Relaxed structures from a DFT study of an O vacancy holding one H in amorphous Ga-Zn oxide (Ga:Zn = 2:1)

They can include metastable forms and reference structures, such as a clean host or a free molecule. Learned potentials proposed many of the starting structures, and made any amorphous part.

A periodic cell (Ga48HO95Zn24, charge +1), relaxed in r2SCAN:
168
Lattice="12.8389 0 0 0 12.8389 0 0 0 12.8389" pbc="T T T"
O 1.435 4.018 0.012
Zn 9.275 7.728 0.036
Zn 4.502 8.288 0.125
Ga 6.674 11.042 0.186
Ga 12.474 3.901 0.267
O 11.152 10.581 0.342
O 11.871 2.141 0.365
O 5.234 12.138 0.436
O 0.661 12.519 0.43
O 4.757 6.383 0.549
O 6.064 9.39 0.559
Zn 2.917 2.855 0.766
O 6.812 4.486 0.818
Zn 3.539 11.206 0.794
Ga 10.151 1.426 0.872
O 9.414 12.535 0.955
O 7.708 7.433 1.143
Ga 7.173 2.727 1.345
O 3.253 9.275 1.304
Ga 11.935 6.642 1.364
Ga 0.031 0.999 1.512
O 10.649 7.941 1.533
O 9.003 2.703 1.574
O 11.665 4.829 1.674
Ga 1.469 8.826 1.692
Ga 11.187 9.655 1.933
O 1.444 2.023 2.013
Ga 7.368 5.848 1.969
O 7.484 10.943 2.029
O 0.719 7.14 2.12
Ga 7.079 8.882 2.12
O 3.933 3.861 2.189
Ga 4.352 5.697 2.191
O 0.124 10.071 2.338
O 11.289 0.867 2.496
Zn 10.109 4.04 2.606
Ga 9.036 11.827 2.623
O 8.952 5.574 2.841
O 3.89 11.617 2.895
O 6.346 2.203 2.96
Zn 5.842 11.492 3.047
O 5.946 5.971 3.126
O 3.274 6.686 3.244
Zn 3.878 9.526 3.22
O 10.137 10.483 3.191
O 5.745 9.379 3.35
Ga 1.557 6.179 3.463
Ga 4.77 3.005 3.614
Ga 1.758 2.623 3.678
O 2.093 9.213 3.748
O 8.785 0.409 3.784
O 7.975 8.316 3.846
O 1.343 4.434 3.946
Ga 0.847 10.571 4.015
Ga 10.468 1.311 4.109
O 3.407 1.752 4.06
Ga 9.066 6.845 4.174
O 1.435 12.309 4.228
O 10.139 3.077 4.268
Ga 3.288 12.695 4.286
Ga 7.18 1.185 4.379
O 10.696 7.64 4.55
O 6 12.63 4.605
Zn 5.251 6.069 4.934
Zn 10.456 9.634 4.939
Ga 6.587 9.037 5.041
O 0.56 2.358 5.054
O 4.97 4.101 5.065
O 0.858 6.833 5.05
O 12.402 10.162 5.228
Zn 2.406 8.084 5.353
Zn 0.317 0.505 5.508
O 11.245 0.451 5.484
Zn 8.838 3.701 5.549
O 8.673 5.688 5.603
Ga 11.965 6.848 5.596
O 7.343 2.418 5.69
Ga 0.521 4.108 5.668
O 7.349 10.548 5.842
O 4.944 9.734 5.861
O 3.78 6.871 6.037
O 3.809 12.274 6.047
O 11.761 5.047 6.09
O 6.388 7.39 6.069
Ga 5.674 11.505 6.205
Zn 5.796 3.302 6.596
O 1.842 9.332 6.654
O 10.2 10.317 6.711
Zn 10.794 12.046 6.751
O 1.822 4.314 6.941
Ga 0.055 9.509 6.881
Ga 7.849 6.628 6.96
O 1.113 0.307 7.225
Ga 3.168 5.593 7.179
O 11.97 7.886 7.151
Zn 4.852 8.22 7.188
Zn 8.413 10.01 7.314
O 9.512 3.359 7.411
O 8.891 8.075 7.354
Ga 2.899 12.823 7.539
Ga 10.846 4.563 7.743
O 4.347 4.322 7.842
O 6.042 12.411 7.849
Zn 2.903 9.769 8.103
O 3.593 1.494 8.249
Ga 10.485 7.806 8.242
O 6.496 2.88 8.423
Zn 2.765 3.162 8.359
O 7.462 5.549 8.367
H 4.44 9.445 8.409
O 12.791 10.518 8.367
O 2.238 6.487 8.499
O 12.412 4.127 8.551
O 11.346 12.467 8.59
Zn 5.388 1.305 8.746
Ga 8.308 2.77 8.679
O 10.173 6.02 8.767
O 4.866 6.96 8.842
Ga 0.485 12.399 8.787
O 2.422 11.551 8.908
Zn 5.745 4.864 9.024
Ga 0.81 5.442 9.033
O 7.919 10.586 9.154
O 8.45 0.868 9.322
Ga 7.103 12.21 9.367
O 10.428 9.09 9.607
O 11.006 2.136 9.737
Zn 0.091 2.572 9.668
Ga 11.48 10.646 9.685
Ga 10.252 0.493 9.825
O 1.748 3.961 9.893
O 12.617 6.709 9.897
Ga 3.277 7.421 9.902
O 2.088 8.875 9.9
Ga 8.485 5.831 9.958
O 7.749 7.771 9.99
O 0.851 0.862 10.087
O 8.727 3.884 10.168
Ga 6.002 7.418 10.271
Ga 8.658 9.335 10.296
O 5.915 0.463 10.477
Ga 2.037 10.553 10.554
O 6.386 5.613 10.826
O 0.169 10.961 10.817
O 10.337 11.737 10.771
Ga 10.154 3.107 11.041
Ga 11.337 6.068 11.047
O 4.628 8.278 11.054
O 2.434 6.483 11.281
O 9.571 6.404 11.426
Zn 0.857 7.71 11.428
O 11.492 4.245 11.523
Ga 2.485 4.674 11.478
Zn 7.728 0.977 11.583
Zn 1.837 0.405 11.7
O 7.76 11.826 11.78
O 9.525 1.599 11.892
O 4.125 3.978 11.894
O 2.79 11.487 11.868
O 8.898 9.502 12.1
Ga 5.019 0.784 12.181
Ga 5.522 5.026 12.366
Ga 9.564 11.263 12.38
O 3.336 1.368 12.456
O 12.361 6.651 12.454
Ga 0.063 10.874 12.693
O 6.464 1.835 12.764
O 0.882 9.195 12.766

A periodic cell (Ga48HO95Zn24, charge +1), relaxed in HSE06:
168
Lattice="12.8389 0 0 0 12.8389 0 0 0 12.8389" pbc="T T T"
O 1.423 4.008 0
Zn 9.269 7.734 0.036
Zn 4.52 8.281 0.129
Ga 6.677 11.041 0.206
Ga 12.466 3.906 0.27
O 11.159 10.589 0.337
O 11.861 2.151 0.373
O 5.227 12.124 0.411
O 0.645 12.524 0.418
O 4.757 6.373 0.556
O 6.071 9.392 0.584
Zn 2.91 2.849 0.759
O 6.806 4.486 0.823
Zn 3.541 11.196 0.77
Ga 10.145 1.43 0.875
O 9.427 12.534 0.954
O 7.714 7.441 1.164
O 3.247 9.278 1.297
Ga 7.169 2.729 1.352
Ga 11.945 6.647 1.361
Ga 0.024 1.003 1.501
O 10.668 7.947 1.518
O 8.996 2.701 1.577
O 11.664 4.838 1.671
Ga 1.467 8.829 1.69
Ga 11.196 9.66 1.921
O 1.437 2.015 2.015
Ga 7.36 5.852 1.969
O 7.483 10.953 2.041
O 0.726 7.142 2.116
Ga 7.078 8.884 2.144
O 3.938 3.85 2.187
Ga 4.351 5.683 2.19
O 0.127 10.065 2.344
O 11.289 0.873 2.489
Zn 10.101 4.05 2.603
Ga 9.043 11.83 2.618
O 8.935 5.576 2.849
O 3.904 11.628 2.905
O 6.347 2.2 2.965
O 5.939 5.97 3.12
Zn 5.852 11.49 3.081
O 3.27 6.656 3.246
Zn 3.875 9.553 3.2
O 10.136 10.479 3.173
O 5.743 9.386 3.37
Ga 1.552 6.171 3.456
Ga 4.768 2.996 3.611
Ga 1.756 2.623 3.673
O 2.099 9.212 3.748
O 8.791 0.411 3.777
O 1.332 4.429 3.937
O 7.965 8.316 3.857
Ga 0.851 10.561 4.016
Ga 10.472 1.313 4.1
O 3.401 1.749 4.051
Ga 9.056 6.846 4.178
O 1.44 12.294 4.236
O 10.146 3.075 4.26
Ga 3.284 12.694 4.29
Ga 7.192 1.189 4.38
O 10.686 7.631 4.556
O 6.022 12.636 4.626
Zn 5.234 6.065 4.927
Zn 10.466 9.636 4.927
O 0.843 6.826 5.033
O 0.574 2.364 5.057
O 4.977 4.09 5.054
Ga 6.58 9.041 5.058
O 12.408 10.152 5.225
Zn 2.386 8.072 5.353
O 11.249 0.449 5.468
Zn 0.321 0.512 5.503
Zn 8.859 3.701 5.552
O 8.669 5.694 5.607
Ga 11.959 6.846 5.594
O 7.358 2.424 5.681
Ga 0.531 4.112 5.665
O 4.952 9.746 5.892
O 7.345 10.547 5.85
O 3.772 6.866 6.041
O 3.813 12.289 6.048
O 11.773 5.048 6.095
O 6.387 7.387 6.065
Ga 5.681 11.511 6.216
Zn 5.808 3.3 6.584
O 1.826 9.311 6.659
O 10.194 10.336 6.69
Zn 10.787 12.065 6.754
O 1.832 4.315 6.931
Ga 0.047 9.509 6.881
Ga 7.848 6.634 6.959
O 11.955 7.892 7.141
O 1.115 0.305 7.222
Ga 3.171 5.594 7.189
Zn 4.855 8.204 7.187
Zn 8.421 10.018 7.315
O 9.522 3.364 7.42
O 8.881 8.08 7.362
Ga 2.898 12.829 7.538
Ga 10.856 4.567 7.746
O 4.354 4.325 7.837
O 6.046 12.417 7.855
Zn 2.889 9.767 8.097
Ga 10.477 7.812 8.235
O 3.594 1.489 8.261
Zn 2.777 3.167 8.35
O 6.504 2.878 8.416
O 7.462 5.566 8.371
H 4.422 9.407 8.434
O 12.778 10.532 8.356
O 2.239 6.479 8.506
O 12.418 4.132 8.553
O 11.342 12.475 8.591
Ga 8.313 2.773 8.678
O 10.171 6.027 8.746
Zn 5.389 1.307 8.758
Ga 0.481 12.402 8.776
O 4.863 6.949 8.852
O 2.418 11.547 8.897
Zn 5.753 4.86 9.024
Ga 0.814 5.44 9.046
O 7.918 10.595 9.162
O 8.458 0.871 9.311
Ga 7.111 12.219 9.36
O 10.421 9.103 9.588
Zn 0.087 2.572 9.671
Ga 11.472 10.654 9.678
Ga 10.251 0.497 9.824
O 11.005 2.135 9.755
O 1.751 3.959 9.892
Ga 8.503 5.84 9.944
O 12.613 6.697 9.903
Ga 3.282 7.423 9.906
O 2.091 8.871 9.911
O 7.746 7.771 10.001
O 0.849 0.856 10.075
O 8.732 3.891 10.159
Ga 6.003 7.402 10.27
Ga 8.655 9.335 10.292
O 5.934 0.462 10.483
Ga 2.022 10.556 10.534
O 6.376 5.606 10.832
O 0.16 10.953 10.806
O 10.335 11.745 10.767
Ga 10.145 3.109 11.045
Ga 11.344 6.065 11.061
O 4.638 8.266 11.057
O 2.436 6.474 11.272
O 9.58 6.414 11.412
Zn 0.865 7.707 11.429
O 11.475 4.247 11.536
Ga 2.48 4.67 11.478
Zn 7.729 0.961 11.608
Zn 1.838 0.403 11.693
O 7.765 11.817 11.805
O 9.514 1.612 11.9
O 4.117 3.984 11.903
O 2.762 11.477 11.859
O 8.913 9.504 12.088
Ga 5.024 0.782 12.182
O 3.344 1.366 12.441
Ga 5.517 5.024 12.369
Ga 9.57 11.263 12.376
O 12.375 6.639 12.457
Ga 0.065 10.878 12.679
O 6.463 1.821 12.784
O 0.873 9.198 12.772
